Relaxed structures from a DFT study of these cases:
- a 2-atom Sn cluster on bare tetragonal W2N(001), of the β-Mo2N type
- a single Sn adatom on bare tetragonal W2N(001), of the β-Mo2N type
- a 3-atom Sn cluster on bare tetragonal W2N(001), of the β-Mo2N type
- a 4-atom Sn cluster on bare tetragonal W2N(001), of the β-Mo2N type
- a 5-atom Sn cluster on bare tetragonal W2N(001), of the β-Mo2N type
- a 6-atom Sn cluster on bare tetragonal W2N(001), of the β-Mo2N type

They can include metastable forms and reference structures, such as a clean host or a free molecule. Learned potentials proposed many of the starting structures, and made any amorphous part.

A slab (N32Sn5W64), relaxed in PBEsol with the first 48 atoms held:
101
Lattice="12.1025 0 0 0 12.1025 0 0 0 24.8" pbc="T T F"
W 3.026 0 2
W 9.077 0 2
W 0 3.026 2
W 6.051 3.026 2
W 3.026 6.051 2
W 9.077 6.051 2
W 0 9.077 2
W 6.051 9.077 2
N 4.538 1.513 2.143
N 10.59 1.513 2.143
N 1.513 4.538 2.143
N 7.564 4.538 2.143
N 4.538 7.564 2.143
N 10.59 7.564 2.143
N 1.513 10.59 2.143
N 7.564 10.59 2.143
W 0 0 2.286
W 6.051 0 2.286
W 3.026 3.026 2.286
W 9.077 3.026 2.286
W 0 6.051 2.286
W 6.051 6.051 2.286
W 3.026 9.077 2.286
W 9.077 9.077 2.286
W 1.513 1.513 3.96
W 7.564 1.513 3.96
W 4.538 4.538 3.96
W 10.59 4.538 3.96
W 1.513 7.564 3.96
W 7.564 7.564 3.96
W 4.538 10.59 3.96
W 10.59 10.59 3.96
N 3.026 0 4.103
N 9.077 0 4.103
N 0 3.026 4.103
N 6.051 3.026 4.103
N 3.026 6.051 4.103
N 9.077 6.051 4.103
N 0 9.077 4.103
N 6.051 9.077 4.103
W 4.538 1.513 4.246
W 10.59 1.513 4.246
W 1.513 4.538 4.246
W 7.564 4.538 4.246
W 4.538 7.564 4.246
W 10.59 7.564 4.246
W 1.513 10.59 4.246
W 7.564 10.59 4.246
W 9.076 9.065 5.955
W 6.028 -0.001 6.134
N 1.509 1.507 6.063
N 7.557 1.505 6.063
W 3.034 3.022 6.12
W 9.083 3.032 6.121
N 4.551 4.544 6.068
N 10.594 4.535 6.051
W 0.019 6.04 6.122
N 1.511 7.561 6.055
N 7.578 7.575 6.096
W 3.015 9.074 6.063
N 4.522 10.587 6.051
N 10.571 10.576 6.078
W 12.097 12.095 6.139
W 6.077 6.058 6.164
W 3.053 0.03 6.311
W 9.114 0.038 6.315
W 0 3.025 6.314
W 6.037 3.003 6.314
W 3.002 6.021 6.305
W 9.038 6.008 6.299
W 0.018 9.117 6.298
W 6.029 9.058 6.3
W 4.526 1.536 7.973
W 10.585 1.544 7.972
W 1.544 4.508 7.965
W 7.614 4.526 8.017
W 4.513 7.624 7.987
W 10.562 7.596 7.998
N 9.063 9.04 8.014
W 1.517 10.539 8.004
W 7.612 10.551 7.994
W 1.54 1.536 8.054
W 7.569 1.493 8.054
W 4.498 4.522 8.058
W 10.559 4.596 8.091
W 1.416 7.562 8.082
W 4.667 10.633 8.09
W 10.747 10.712 8.12
W 7.419 7.428 8.152
N 3.027 9.1 8.175
N 0.067 0.109 8.339
N 6.05 0.087 8.315
N 9.097 2.99 8.29
N 5.955 5.948 8.334
N 0.067 5.961 8.258
N 3.034 3.012 8.368
Sn 9.171 6.022 10.027
Sn 5.942 9.134 10.022
Sn 0.018 9.046 10.054
Sn 9.196 10.143 10.457
Sn 7.84 7.867 11.715

A slab (N32Sn5W64), relaxed in PBEsol with the first 48 atoms held:
101
Lattice="12.1025 0 0 0 12.1025 0 0 0 24.8" pbc="T T F"
W 3.026 0 2
W 9.077 0 2
W 0 3.026 2
W 6.051 3.026 2
W 3.026 6.051 2
W 9.077 6.051 2
W 0 9.077 2
W 6.051 9.077 2
N 4.538 1.513 2.143
N 10.59 1.513 2.143
N 1.513 4.538 2.143
N 7.564 4.538 2.143
N 4.538 7.564 2.143
N 10.59 7.564 2.143
N 1.513 10.59 2.143
N 7.564 10.59 2.143
W 0 0 2.286
W 6.051 0 2.286
W 3.026 3.026 2.286
W 9.077 3.026 2.286
W 0 6.051 2.286
W 6.051 6.051 2.286
W 3.026 9.077 2.286
W 9.077 9.077 2.286
W 1.513 1.513 3.96
W 7.564 1.513 3.96
W 4.538 4.538 3.96
W 10.59 4.538 3.96
W 1.513 7.564 3.96
W 7.564 7.564 3.96
W 4.538 10.59 3.96
W 10.59 10.59 3.96
N 3.026 0 4.103
N 9.077 0 4.103
N 0 3.026 4.103
N 6.051 3.026 4.103
N 3.026 6.051 4.103
N 9.077 6.051 4.103
N 0 9.077 4.103
N 6.051 9.077 4.103
W 4.538 1.513 4.246
W 10.59 1.513 4.246
W 1.513 4.538 4.246
W 7.564 4.538 4.246
W 4.538 7.564 4.246
W 10.59 7.564 4.246
W 1.513 10.59 4.246
W 7.564 10.59 4.246
W 6.051 0 5.931
W 0 0.001 6.11
N 1.512 1.514 6.063
N 7.551 1.499 6.078
W 3.014 3.037 6.125
W 9.064 3.013 6.135
N 4.537 4.539 6.063
N 10.584 4.533 6.061
W 0 6.051 6.116
W 6.051 6.051 6.111
N 1.519 7.57 6.061
N 7.566 7.563 6.063
W 3.038 9.089 6.135
W 9.089 9.065 6.123
N 4.552 10.603 6.078
N 10.591 10.588 6.063
W 9.12 0.042 6.294
W 0.017 3.046 6.312
W 6.093 3.068 6.295
W 3.005 6.035 6.312
W 9.098 6.069 6.311
W 6.009 9.034 6.294
W 12.085 9.056 6.312
W 2.983 12.061 6.295
N 6.052 -0.001 7.976
W 4.59 1.462 7.985
W 10.595 1.469 8.012
W 7.52 4.543 8.011
W 1.49 4.562 7.962
W 10.619 4.567 8.048
W 1.484 7.535 8.048
W 10.613 7.541 7.962
W 4.582 7.559 8.011
W 1.508 10.634 8.011
W 7.515 10.639 7.981
W 1.602 1.499 8.094
W 7.704 1.653 8.12
W 4.552 4.449 8.094
W 7.549 7.653 8.093
W 4.398 10.45 8.12
W 10.501 10.605 8.093
N 0 0 8.252
N 2.954 3.097 8.273
N 9.173 3.121 8.311
N 6.051 6.051 8.252
N 2.93 8.981 8.311
N 9.149 9.005 8.27
N 0 6.051 8.375
Sn 3.017 0.017 10.06
Sn 6.035 3.035 10.06
Sn 6.073 9.083 10.054
Sn 9.072 12.081 10.054
Sn 6.027 0.027 10.758

A slab (N32Sn5W64), relaxed in PBEsol with the first 48 atoms held:
101
Lattice="12.1025 0 0 0 12.1025 0 0 0 24.8" pbc="T T F"
W 3.026 0 2
W 9.077 0 2
W 0 3.026 2
W 6.051 3.026 2
W 3.026 6.051 2
W 9.077 6.051 2
W 0 9.077 2
W 6.051 9.077 2
N 4.538 1.513 2.143
N 10.59 1.513 2.143
N 1.513 4.538 2.143
N 7.564 4.538 2.143
N 4.538 7.564 2.143
N 10.59 7.564 2.143
N 1.513 10.59 2.143
N 7.564 10.59 2.143
W 0 0 2.286
W 6.051 0 2.286
W 3.026 3.026 2.286
W 9.077 3.026 2.286
W 0 6.051 2.286
W 6.051 6.051 2.286
W 3.026 9.077 2.286
W 9.077 9.077 2.286
W 1.513 1.513 3.96
W 7.564 1.513 3.96
W 4.538 4.538 3.96
W 10.59 4.538 3.96
W 1.513 7.564 3.96
W 7.564 7.564 3.96
W 4.538 10.59 3.96
W 10.59 10.59 3.96
N 3.026 0 4.103
N 9.077 0 4.103
N 0 3.026 4.103
N 6.051 3.026 4.103
N 3.026 6.051 4.103
N 9.077 6.051 4.103
N 0 9.077 4.103
N 6.051 9.077 4.103
W 4.538 1.513 4.246
W 10.59 1.513 4.246
W 1.513 4.538 4.246
W 7.564 4.538 4.246
W 4.538 7.564 4.246
W 10.59 7.564 4.246
W 1.513 10.59 4.246
W 7.564 10.59 4.246
W 9.077 3.025 5.935
W 6.063 0.015 6.137
N 1.511 1.511 6.064
N 7.576 1.527 6.078
W 3.024 3.019 6.098
N 4.534 4.539 6.062
N 10.575 4.527 6.078
W 12.088 6.04 6.137
W 6.033 6.069 6.12
N 1.508 7.558 6.06
N 7.563 7.568 6.062
W 3.027 9.076 6.115
W 9.083 9.078 6.098
N 4.544 10.595 6.06
N 10.592 10.592 6.063
W 0.01 12.093 6.135
W 6.003 2.981 6.291
W 0.038 3.062 6.298
W 3.044 6.074 6.31
W 9.122 6.099 6.291
W 0.017 9.089 6.312
W 6.028 9.058 6.31
W 3.014 12.086 6.312
W 9.04 12.065 6.298
W 4.53 1.562 8.013
W 10.527 1.576 8.002
N 9.068 3.035 7.981
W 1.517 4.489 8.003
W 7.605 4.498 7.963
W 1.539 7.59 8.047
W 4.51 7.593 7.96
W 10.54 7.572 8.013
W 1.539 10.563 7.961
W 4.513 10.563 8.047
W 7.614 10.585 8.003
W 7.428 1.373 8.12
W 1.416 1.51 8.094
W 4.632 4.529 8.091
W 10.729 4.674 8.12
W 7.573 7.471 8.091
W 10.593 10.686 8.094
N 3.027 3.026 8.235
N 9.077 9.075 8.234
N 0.093 6.147 8.31
N 5.976 6.127 8.268
N 0.07 12.032 8.293
N 5.956 12.01 8.31
N 3.023 9.08 8.375
Sn 6.113 3.07 10.021
Sn 9.033 5.99 10.02
Sn 0.075 3.033 10.078
Sn 9.069 12.026 10.078
Sn 9.342 2.759 10.825

A slab (N32Sn5W64), relaxed in PBEsol with the first 48 atoms held:
101
Lattice="12.1025 0 0 0 12.1025 0 0 0 24.8" pbc="T T F"
W 3.026 0 2
W 9.077 0 2
W 0 3.026 2
W 6.051 3.026 2
W 3.026 6.051 2
W 9.077 6.051 2
W 0 9.077 2
W 6.051 9.077 2
N 4.538 1.513 2.143
N 10.59 1.513 2.143
N 1.513 4.538 2.143
N 7.564 4.538 2.143
N 4.538 7.564 2.143
N 10.59 7.564 2.143
N 1.513 10.59 2.143
N 7.564 10.59 2.143
W 0 0 2.286
W 6.051 0 2.286
W 3.026 3.026 2.286
W 9.077 3.026 2.286
W 0 6.051 2.286
W 6.051 6.051 2.286
W 3.026 9.077 2.286
W 9.077 9.077 2.286
W 1.513 1.513 3.96
W 7.564 1.513 3.96
W 4.538 4.538 3.96
W 10.59 4.538 3.96
W 1.513 7.564 3.96
W 7.564 7.564 3.96
W 4.538 10.59 3.96
W 10.59 10.59 3.96
N 3.026 0 4.103
N 9.077 0 4.103
N 0 3.026 4.103
N 6.051 3.026 4.103
N 3.026 6.051 4.103
N 9.077 6.051 4.103
N 0 9.077 4.103
N 6.051 9.077 4.103
W 4.538 1.513 4.246
W 10.59 1.513 4.246
W 1.513 4.538 4.246
W 7.564 4.538 4.246
W 4.538 7.564 4.246
W 10.59 7.564 4.246
W 1.513 10.59 4.246
W 7.564 10.59 4.246
W 9.08 3.012 5.942
N 1.508 1.51 6.053
N 7.583 1.527 6.11
W 3.014 3.019 6.066
N 4.523 4.535 6.05
N 10.568 4.525 6.088
W 6.036 6.045 6.131
W 12.097 6.043 6.138
N 1.509 7.558 6.066
N 7.559 7.557 6.063
W 3.03 9.075 6.117
W 9.083 9.083 6.121
N 4.553 10.595 6.07
N 10.593 10.587 6.051
W 0.017 12.097 6.117
W 6.074 0.006 6.166
W 6.032 3.002 6.307
W 0.019 3.07 6.302
W 3.055 6.084 6.313
W 9.117 6.089 6.318
W 0.002 9.078 6.316
W 6.037 9.052 6.318
W 3.007 12.076 6.308
W 9.033 12.056 6.309
W 4.508 1.579 7.989
W 10.567 1.554 7.997
N 9.061 2.99 8.008
W 1.521 4.494 7.997
W 7.606 4.493 7.991
W 4.526 7.587 7.967
W 10.586 7.6 7.967
W 1.542 10.564 7.962
W 7.62 10.571 8.013
W 1.427 1.512 8.078
W 4.661 4.58 8.088
W 10.756 4.668 8.126
W 7.567 7.536 8.051
W 1.538 7.589 8.056
W 4.494 10.567 8.059
W 10.556 10.636 8.091
W 7.394 1.355 8.166
N 3.026 3.054 8.182
N 0.069 12.011 8.25
N 6.047 6.134 8.317
N 0.07 6.165 8.35
N 9.094 9.034 8.297
N 5.942 11.986 8.347
N 3.031 9.061 8.372
Sn 5.945 3.096 10.027
Sn 9.194 12.076 10.026
Sn 0.079 2.995 10.076
Sn 9.264 3.774 10.411
Sn 7.733 1.676 11.741

A slab (N32Sn5W64), relaxed in PBEsol with the first 48 atoms held:
101
Lattice="12.1025 0 0 0 12.1025 0 0 0 24.8" pbc="T T F"
W 3.026 0 2
W 9.077 0 2
W 0 3.026 2
W 6.051 3.026 2
W 3.026 6.051 2
W 9.077 6.051 2
W 0 9.077 2
W 6.051 9.077 2
N 4.538 1.513 2.143
N 10.59 1.513 2.143
N 1.513 4.538 2.143
N 7.564 4.538 2.143
N 4.538 7.564 2.143
N 10.59 7.564 2.143
N 1.513 10.59 2.143
N 7.564 10.59 2.143
W 0 0 2.286
W 6.051 0 2.286
W 3.026 3.026 2.286
W 9.077 3.026 2.286
W 0 6.051 2.286
W 6.051 6.051 2.286
W 3.026 9.077 2.286
W 9.077 9.077 2.286
W 1.513 1.513 3.96
W 7.564 1.513 3.96
W 4.538 4.538 3.96
W 10.59 4.538 3.96
W 1.513 7.564 3.96
W 7.564 7.564 3.96
W 4.538 10.59 3.96
W 10.59 10.59 3.96
N 3.026 0 4.103
N 9.077 0 4.103
N 0 3.026 4.103
N 6.051 3.026 4.103
N 3.026 6.051 4.103
N 9.077 6.051 4.103
N 0 9.077 4.103
N 6.051 9.077 4.103
W 4.538 1.513 4.246
W 10.59 1.513 4.246
W 1.513 4.538 4.246
W 7.564 4.538 4.246
W 4.538 7.564 4.246
W 10.59 7.564 4.246
W 1.513 10.59 4.246
W 7.564 10.59 4.246
W 9.079 9.065 5.944
N 1.508 1.506 6.066
N 7.558 1.505 6.063
W 3.031 3.024 6.119
W 9.082 3.033 6.123
N 4.552 4.543 6.07
N 10.593 4.535 6.05
W 0.018 6.045 6.115
N 1.508 7.561 6.052
N 7.582 7.577 6.109
W 3.014 9.069 6.071
N 4.523 10.585 6.051
N 10.568 10.576 6.087
W 6.033 12.099 6.131
W 12.096 12.095 6.14
W 6.075 6.058 6.168
W 3.053 0.03 6.311
W 9.117 0.038 6.317
W 0.002 3.026 6.315
W 6.039 3.003 6.317
W 3.009 6.024 6.307
W 9.034 6.004 6.306
W 0.019 9.12 6.301
W 6.03 9.052 6.306
W 4.526 1.537 7.968
W 10.585 1.548 7.968
W 1.541 4.512 7.963
W 7.619 4.522 8.015
W 4.509 7.629 7.99
W 10.568 7.601 7.995
N 9.064 9.041 8.007
W 1.522 10.545 8
W 7.606 10.549 7.991
W 1.539 1.535 8.056
W 7.57 1.485 8.052
W 4.498 4.517 8.059
W 10.555 4.585 8.09
W 1.431 7.566 8.078
W 4.659 10.631 8.088
W 10.755 10.716 8.125
N 0.069 5.961 8.247
W 7.4 7.407 8.165
N 3.026 9.104 8.187
N 0.068 0.113 8.349
N 6.046 0.084 8.315
N 9.094 2.984 8.298
N 5.946 5.937 8.347
N 3.031 3.01 8.37
Sn 9.2 6.032 10.029
Sn 5.949 9.149 10.024
Sn 0.058 9.042 10.067
Sn 9.221 9.876 10.412
Sn 7.739 7.74 11.743

A slab (N32Sn5W64, net moment 0.2 μB), relaxed in r2SCAN+rVV10 with the first 48 atoms held:
101
Lattice="12.1025 0 0 0 12.1025 0 0 0 24.8" pbc="T T F"
W 3.026 0 2
W 9.077 0 2
W 0 3.026 2
W 6.051 3.026 2
W 3.026 6.051 2
W 9.077 6.051 2
W 0 9.077 2
W 6.051 9.077 2
N 4.538 1.513 2.143
N 10.59 1.513 2.143
N 1.513 4.538 2.143
N 7.564 4.538 2.143
N 4.538 7.564 2.143
N 10.59 7.564 2.143
N 1.513 10.59 2.143
N 7.564 10.59 2.143
W 0 0 2.286
W 6.051 0 2.286
W 3.026 3.026 2.286
W 9.077 3.026 2.286
W 0 6.051 2.286
W 6.051 6.051 2.286
W 3.026 9.077 2.286
W 9.077 9.077 2.286
W 1.513 1.513 3.96
W 7.564 1.513 3.96
W 4.538 4.538 3.96
W 10.59 4.538 3.96
W 1.513 7.564 3.96
W 7.564 7.564 3.96
W 4.538 10.59 3.96
W 10.59 10.59 3.96
N 3.026 0 4.103
N 9.077 0 4.103
N 0 3.026 4.103
N 6.051 3.026 4.103
N 3.026 6.051 4.103
N 9.077 6.051 4.103
N 0 9.077 4.103
N 6.051 9.077 4.103
W 4.538 1.513 4.246
W 10.59 1.513 4.246
W 1.513 4.538 4.246
W 7.564 4.538 4.246
W 4.538 7.564 4.246
W 10.59 7.564 4.246
W 1.513 10.59 4.246
W 7.564 10.59 4.246
W 9.079 3.023 5.914
W 6.063 0.017 6.145
N 1.513 1.512 6.071
N 7.583 1.533 6.094
W 3.023 3.02 6.058
N 4.531 4.54 6.069
N 10.57 4.521 6.093
W 12.086 6.039 6.146
W 6.028 6.074 6.129
N 1.505 7.557 6.066
N 7.564 7.573 6.069
W 3.027 9.075 6.117
W 9.084 9.078 6.056
N 4.547 10.598 6.065
N 10.592 10.591 6.07
W 0.01 12.092 6.148
W 5.992 2.97 6.309
W 0.045 3.069 6.319
W 3.045 6.08 6.327
W 9.131 6.111 6.309
W 0.021 9.09 6.327
W 6.02 9.056 6.326
W 3.01 12.08 6.327
W 9.033 12.057 6.319
W 4.522 1.58 8.016
W 10.506 1.595 8.025
N 9.066 3.035 7.977
W 1.52 4.472 8.004
W 7.62 4.482 7.973
W 4.503 7.599 7.963
W 10.521 7.581 8.016
W 1.543 10.559 7.963
W 7.629 10.582 8.003
W 7.392 1.341 8.14
W 1.386 1.49 8.11
W 4.66 4.538 8.108
W 10.76 4.71 8.14
W 7.561 7.442 8.108
W 1.542 7.596 8.059
W 4.505 10.558 8.058
W 10.612 10.713 8.11
N 3.025 3.027 8.2
N 9.073 9.076 8.197
N 5.966 6.135 8.298
N 0.113 6.171 8.34
N 0.074 12.027 8.338
N 5.93 11.989 8.339
N 3.019 9.082 8.411
Sn 6.129 3.081 10.031
Sn 9.02 5.975 10.027
Sn 0.094 3.04 10.099
Sn 9.058 11.996 10.1
Sn 9.45 2.635 10.948

A slab (N32Sn5W64), relaxed in RPBE with the first 48 atoms held:
101
Lattice="12.1025 0 0 0 12.1025 0 0 0 24.8" pbc="T T F"
W 3.026 0 2
W 9.077 0 2
W 0 3.026 2
W 6.051 3.026 2
W 3.026 6.051 2
W 9.077 6.051 2
W 0 9.077 2
W 6.051 9.077 2
N 4.538 1.513 2.143
N 10.59 1.513 2.143
N 1.513 4.538 2.143
N 7.564 4.538 2.143
N 4.538 7.564 2.143
N 10.59 7.564 2.143
N 1.513 10.59 2.143
N 7.564 10.59 2.143
W 0 0 2.286
W 6.051 0 2.286
W 3.026 3.026 2.286
W 9.077 3.026 2.286
W 0 6.051 2.286
W 6.051 6.051 2.286
W 3.026 9.077 2.286
W 9.077 9.077 2.286
W 1.513 1.513 3.96
W 7.564 1.513 3.96
W 4.538 4.538 3.96
W 10.59 4.538 3.96
W 1.513 7.564 3.96
W 7.564 7.564 3.96
W 4.538 10.59 3.96
W 10.59 10.59 3.96
N 3.026 0 4.103
N 9.077 0 4.103
N 0 3.026 4.103
N 6.051 3.026 4.103
N 3.026 6.051 4.103
N 9.077 6.051 4.103
N 0 9.077 4.103
N 6.051 9.077 4.103
W 4.538 1.513 4.246
W 10.59 1.513 4.246
W 1.513 4.538 4.246
W 7.564 4.538 4.246
W 4.538 7.564 4.246
W 10.59 7.564 4.246
W 1.513 10.59 4.246
W 7.564 10.59 4.246
W 9.078 3.024 6.007
N 1.51 1.511 6.125
N 7.577 1.527 6.141
N 4.535 4.54 6.124
N 10.576 4.526 6.141
N 1.506 7.557 6.121
N 7.562 7.568 6.124
N 4.545 10.597 6.121
N 10.592 10.593 6.124
W 6.066 0.016 6.218
W 12.101 0.001 6.214
W 3.022 3.021 6.18
W 12.087 6.037 6.218
W 6.044 6.058 6.2
W 3.025 9.077 6.182
W 9.082 9.08 6.18
W 6.004 2.985 6.375
W 0.038 3.061 6.383
W 3.04 6.072 6.393
W 9.118 6.098 6.375
W 0.017 9.089 6.395
W 6.03 9.062 6.393
W 3.014 12.086 6.395
W 9.041 12.064 6.383
W 4.537 1.561 8.126
W 10.531 1.571 8.135
N 9.07 3.032 8.093
W 1.511 4.49 8.121
W 7.605 4.497 8.097
W 1.54 7.592 8.149
W 4.509 7.593 8.064
W 10.541 7.566 8.126
W 1.539 10.563 8.068
W 4.511 10.562 8.149
W 7.613 10.592 8.12
W 7.433 1.385 8.235
W 1.417 1.52 8.204
W 4.633 4.52 8.199
W 10.718 4.67 8.234
W 7.582 7.47 8.198
W 10.583 10.685 8.204
N 3.028 3.025 8.372
N 5.974 6.129 8.405
N 9.077 9.075 8.371
N 0.071 12.031 8.429
N 0.093 6.148 8.454
N 3.022 9.08 8.541
N 5.955 12.01 8.454
Sn 0.105 3.035 10.308
Sn 6.095 3.077 10.268
Sn 9.026 6.007 10.267
Sn 9.068 11.996 10.309
Sn 9.327 2.774 11.097

A slab (N32Sn5W64, net moment 0.2 μB), relaxed in r2SCAN+rVV10 with the first 48 atoms held:
101
Lattice="12.1025 0 0 0 12.1025 0 0 0 24.8" pbc="T T F"
W 3.026 0 2
W 9.077 0 2
W 0 3.026 2
W 6.051 3.026 2
W 3.026 6.051 2
W 9.077 6.051 2
W 0 9.077 2
W 6.051 9.077 2
N 4.538 1.513 2.143
N 10.59 1.513 2.143
N 1.513 4.538 2.143
N 7.564 4.538 2.143
N 4.538 7.564 2.143
N 10.59 7.564 2.143
N 1.513 10.59 2.143
N 7.564 10.59 2.143
W 0 0 2.286
W 6.051 0 2.286
W 3.026 3.026 2.286
W 9.077 3.026 2.286
W 0 6.051 2.286
W 6.051 6.051 2.286
W 3.026 9.077 2.286
W 9.077 9.077 2.286
W 1.513 1.513 3.96
W 7.564 1.513 3.96
W 4.538 4.538 3.96
W 10.59 4.538 3.96
W 1.513 7.564 3.96
W 7.564 7.564 3.96
W 4.538 10.59 3.96
W 10.59 10.59 3.96
N 3.026 0 4.103
N 9.077 0 4.103
N 0 3.026 4.103
N 6.051 3.026 4.103
N 3.026 6.051 4.103
N 9.077 6.051 4.103
N 0 9.077 4.103
N 6.051 9.077 4.103
W 4.538 1.513 4.246
W 10.59 1.513 4.246
W 1.513 4.538 4.246
W 7.564 4.538 4.246
W 4.538 7.564 4.246
W 10.59 7.564 4.246
W 1.513 10.59 4.246
W 7.564 10.59 4.246
W 9.079 3.011 5.926
W 3.012 3.014 6.015
N 1.506 1.51 6.063
N 7.588 1.533 6.12
N 4.506 4.526 6.067
N 10.557 4.519 6.102
W 6.033 6.042 6.146
W 12.096 6.044 6.143
N 7.547 7.547 6.066
N 1.506 7.555 6.07
W 3.034 9.074 6.119
W 9.076 9.08 6.09
N 4.554 10.598 6.076
N 10.59 10.58 6.057
W 0.018 12.097 6.138
W 6.08 0.006 6.171
W 6.033 3.012 6.326
W 0.021 3.075 6.319
W 3.066 6.096 6.33
W 9.122 6.097 6.338
W 0.007 9.084 6.33
W 6.034 9.053 6.332
W 3.005 12.071 6.321
W 9.032 12.054 6.326
W 4.494 1.602 7.984
W 10.553 1.571 8.023
N 9.059 2.99 8.004
W 1.527 4.477 7.992
W 7.619 4.477 8.008
W 4.522 7.593 7.975
W 10.577 7.608 7.965
W 1.554 10.553 7.966
W 7.643 10.563 8.014
W 1.399 1.493 8.096
N 3.031 3.061 8.131
W 4.715 4.627 8.11
W 10.787 4.693 8.14
W 7.567 7.55 8.062
W 1.544 7.595 8.066
W 4.496 10.578 8.07
W 10.585 10.686 8.105
W 7.368 1.335 8.177
N 9.116 9.051 8.276
N 0.082 12.009 8.298
N 0.089 6.19 8.375
N 6.08 6.168 8.363
N 3.039 9.063 8.401
N 5.929 11.972 8.37
Sn 5.923 3.075 10.043
Sn 9.165 12.068 10.048
Sn 0.117 3.011 10.109
Sn 9.344 3.802 10.439
Sn 7.769 1.742 11.763

A slab (N32Sn5W64), relaxed in RPBE with the first 48 atoms held:
101
Lattice="12.1025 0 0 0 12.1025 0 0 0 24.8" pbc="T T F"
W 3.026 0 2
W 9.077 0 2
W 0 3.026 2
W 6.051 3.026 2
W 3.026 6.051 2
W 9.077 6.051 2
W 0 9.077 2
W 6.051 9.077 2
N 4.538 1.513 2.143
N 10.59 1.513 2.143
N 1.513 4.538 2.143
N 7.564 4.538 2.143
N 4.538 7.564 2.143
N 10.59 7.564 2.143
N 1.513 10.59 2.143
N 7.564 10.59 2.143
W 0 0 2.286
W 6.051 0 2.286
W 3.026 3.026 2.286
W 9.077 3.026 2.286
W 0 6.051 2.286
W 6.051 6.051 2.286
W 3.026 9.077 2.286
W 9.077 9.077 2.286
W 1.513 1.513 3.96
W 7.564 1.513 3.96
W 4.538 4.538 3.96
W 10.59 4.538 3.96
W 1.513 7.564 3.96
W 7.564 7.564 3.96
W 4.538 10.59 3.96
W 10.59 10.59 3.96
N 3.026 0 4.103
N 9.077 0 4.103
N 0 3.026 4.103
N 6.051 3.026 4.103
N 3.026 6.051 4.103
N 9.077 6.051 4.103
N 0 9.077 4.103
N 6.051 9.077 4.103
W 4.538 1.513 4.246
W 10.59 1.513 4.246
W 1.513 4.538 4.246
W 7.564 4.538 4.246
W 4.538 7.564 4.246
W 10.59 7.564 4.246
W 1.513 10.59 4.246
W 7.564 10.59 4.246
W 9.078 3.017 6.012
N 1.513 1.51 6.11
N 4.527 4.537 6.109
N 10.571 4.528 6.147
N 1.508 7.557 6.13
N 7.563 7.559 6.127
N 4.554 10.596 6.135
N 10.598 10.587 6.111
W 0.014 0 6.188
N 7.581 1.525 6.175
W 3.017 3.017 6.161
W 6.039 6.037 6.209
W 12.095 6.036 6.226
W 3.03 9.073 6.191
W 9.085 9.088 6.211
W 6.076 0.009 6.251
W 6.035 3.007 6.396
W 0.028 3.072 6.384
W 3.048 6.076 6.4
W 9.113 6.087 6.403
W -0.001 9.075 6.404
W 6.037 9.053 6.401
W 3.01 12.075 6.392
W 9.04 12.057 6.391
W 10.574 1.544 8.108
W 4.527 1.571 8.11
N 9.072 2.999 8.108
W 1.508 4.498 8.123
W 7.606 4.492 8.106
W 4.525 7.584 8.076
W 10.587 7.589 8.081
W 1.541 10.568 8.068
W 7.612 10.585 8.13
W 1.431 1.536 8.184
W 4.653 4.56 8.201
W 10.731 4.632 8.242
W 7.567 7.542 8.155
W 1.537 7.582 8.161
W 4.495 10.564 8.165
W 10.53 10.635 8.204
W 7.421 1.368 8.275
N 3.026 3.05 8.332
N 0.066 12.013 8.367
N 6.044 6.132 8.454
N 0.058 6.155 8.502
N 9.085 9.029 8.459
N 3.028 9.058 8.535
N 5.951 11.989 8.493
Sn 9.258 0.01 10.268
Sn 0.081 2.963 10.317
Sn 5.932 3.12 10.253
Sn 9.228 3.878 10.694
Sn 7.698 1.665 12.07
